Relaxed structures: V5Al2C3

One point defect at a time was put into V5Al2C3: C vacancy (site 1 of 2); C interstitial. The perfect cell has 40 atoms. Its lattice was held, and the atoms relaxed.

V5Al2C3 (R-3m), relaxed in r2SCAN+D3(BJ)-ATM:
{"group": "R-3m", "cell": {"a": 2.887, "c": 46.314}, "sites": [["Al", "6c", 0, 0, 0.0962], ["C", "3b", 0, 0, 0.5], ["C", "6c", 0, 0, 0.36], ["V", "3a", 0, 0, 0], ["V", "6c", 0, 0, 0.1909], ["V", "6c", 0, 0, 0.2834]]}

A neutral C vacancy (site 1 of 2) in V5Al2C3 (R-3m), 40-atom cell, relaxed in r2SCAN:
{"group": "R-3m", "cell": {"a": 5.792, "c": 46.452}, "sites": [["Al", "6c", 0, 0, 0.4034], ["Al", "18h", 0, 0.5, 0.5961], ["C", "6c", 0, 0, 0.14], ["C", "9e", 0, 0.5, 0], ["C", "18h", 0, 0.5, 0.86], ["V", "3b", 0, 0, 0.5], ["V", "6c", 0, 0, 0.2163], ["V", "6c", 0, 0, 0.3096], ["V", "9d", 0, 0.5, 0.5], ["V", "18h", 0.0001, 0.5, 0.2165], ["V", "18h", 0.0007, 0.5004, 0.6908]]}

A neutral C vacancy (site 1 of 2) in V5Al2C3 (R-3m), 40-atom cell, relaxed in PBEsol:
{"group": "R-3m", "cell": {"a": 5.767, "c": 46.193}, "sites": [["Al", "6c", 0, 0, 0.4034], ["Al", "18h", 0.0003, 0.5002, 0.5962], ["C", "6c", 0, 0, 0.1401], ["C", "9e", 0, 0.5, 0], ["C", "18h", 0, 0.5, 0.8598], ["V", "3b", 0, 0, 0.5], ["V", "6c", 0, 0, 0.2162], ["V", "6c", 0, 0, 0.3097], ["V", "9d", 0, 0.5, 0.5], ["V", "18h", 0, 0.5, 0.2164], ["V", "18h", 0.0006, 0.5003, 0.6907]]}

A neutral C vacancy (site 1 of 2) in V5Al2C3 (R-3m), 40-atom cell, relaxed in r2SCAN+D3(BJ)-ATM:
{"group": "R-3m", "cell": {"a": 5.775, "c": 46.314}, "sites": [["Al", "6c", 0, 0, 0.4034], ["Al", "18h", 0, 0.5, 0.5962], ["C", "6c", 0, 0, 0.14], ["C", "9e", 0, 0.5, 0], ["C", "18h", 0, 0.5, 0.86], ["V", "3b", 0, 0, 0.5], ["V", "6c", 0, 0, 0.2164], ["V", "6c", 0, 0, 0.3095], ["V", "9d", 0, 0.5, 0.5], ["V", "18h", 0.0001, 0.5, 0.2166], ["V", "18h", 0.0009, 0.5005, 0.6908]]}

A neutral C interstitial in V5Al2C3 (R-3m), 40-atom cell, relaxed in r2SCAN:
{"group": "R3m", "cell": {"a": 5.792, "c": 46.452}, "sites": [["Al", "3a", 0, 0, 0.4058], ["Al", "3a", 0, 0, 0.5981], ["Al", "9b", 0.0004, 0.5002, 0.5982], ["Al", "9b", 0.1868, 0.3737, 0.7392], ["C", "3a", 0, 0, 0.0014], ["C", "3a", 0, 0, 0.1424], ["C", "3a", 0, 0, 0.7389], ["C", "3a", 0, 0, 0.8618], ["C", "9b", 0.1667, 0.3335, 0.3355], ["C", "9b", 0.1668, 0.3337, 0.1952], ["C", "9b", 0.1672, 0.3344, 0.4751], ["V", "3a", 0, 0, 0.2181], ["V", "3a", 0, 0, 0.3109], ["V", "3a", 0, 0, 0.5023], ["V", "3a", 0, 0, 0.6968], ["V", "3a", 0, 0, 0.7822], ["V", "9b", 0.0008, 0.5004, 0.6918], ["V", "9b", 0.0019, 0.5009, 0.5017], ["V", "9b", 0.003, 0.5015, 0.3115], ["V", "9b", 0.1667, 0.3333, 0.5516], ["V", "9b", 0.1668, 0.3335, 0.1196]]}

A neutral C interstitial in V5Al2C3 (R-3m), 40-atom cell, relaxed in PBEsol:
{"group": "R3m", "cell": {"a": 5.767, "c": 46.193}, "sites": [["Al", "3a", 0, 0, 0.4057], ["Al", "3a", 0, 0, 0.5981], ["Al", "9b", 0.0001, 0.5001, 0.5982], ["Al", "9b", 0.1872, 0.3743, 0.7391], ["C", "3a", 0, 0, 0.0014], ["C", "3a", 0, 0, 0.1425], ["C", "3a", 0, 0, 0.7389], ["C", "3a", 0, 0, 0.8617], ["C", "9b", 0.1669, 0.3337, 0.1951], ["C", "9b", 0.1673, 0.3347, 0.3356], ["C", "9b", 0.1674, 0.3348, 0.4752], ["V", "3a", 0, 0, 0.2181], ["V", "3a", 0, 0, 0.3111], ["V", "3a", 0, 0, 0.5023], ["V", "3a", 0, 0, 0.6964], ["V", "3a", 0, 0, 0.7823], ["V", "9b", 0, 0.5, 0.2182], ["V", "9b", 0.0006, 0.5003, 0.6918], ["V", "9b", 0.0018, 0.5009, 0.5018], ["V", "9b", 0.0026, 0.5013, 0.3116], ["V", "9b", 0.1668, 0.3336, 0.1196]]}

A neutral C interstitial in V5Al2C3 (R-3m), 40-atom cell, relaxed in r2SCAN+D3(BJ)-ATM:
{"group": "R3m", "cell": {"a": 5.775, "c": 46.314}, "sites": [["Al", "3a", 0, 0, 0.4019], ["Al", "3a", 0, 0, 0.5943], ["Al", "9b", 0.0405, 0.5203, 0.5942], ["Al", "9b", 0.1669, 0.3337, 0.7351], ["C", "3a", 0, 0, 0.1381], ["C", "3a", 0, 0, 0.2612], ["C", "3a", 0, 0, 0.8576], ["C", "3a", 0, 0, 0.9986], ["C", "9b", 0.0002, 0.5001, 0.9979], ["C", "9b", 0.0003, 0.5001, 0.1381], ["C", "9b", 0.0011, 0.5006, 0.8582], ["V", "3a", 0, 0, 0.2178], ["V", "3a", 0, 0, 0.3032], ["V", "3a", 0, 0, 0.4977], ["V", "3a", 0, 0, 0.6891], ["V", "3a", 0, 0, 0.7817], ["V", "9b", 0, 0.5, 0.7816], ["V", "9b", 0.0002, 0.5001, 0.2138], ["V", "9b", 0.167, 0.3341, 0.6414], ["V", "9b", 0.1676, 0.3352, 0.8316], ["V", "9b", 0.1681, 0.3362, 0.022]]}
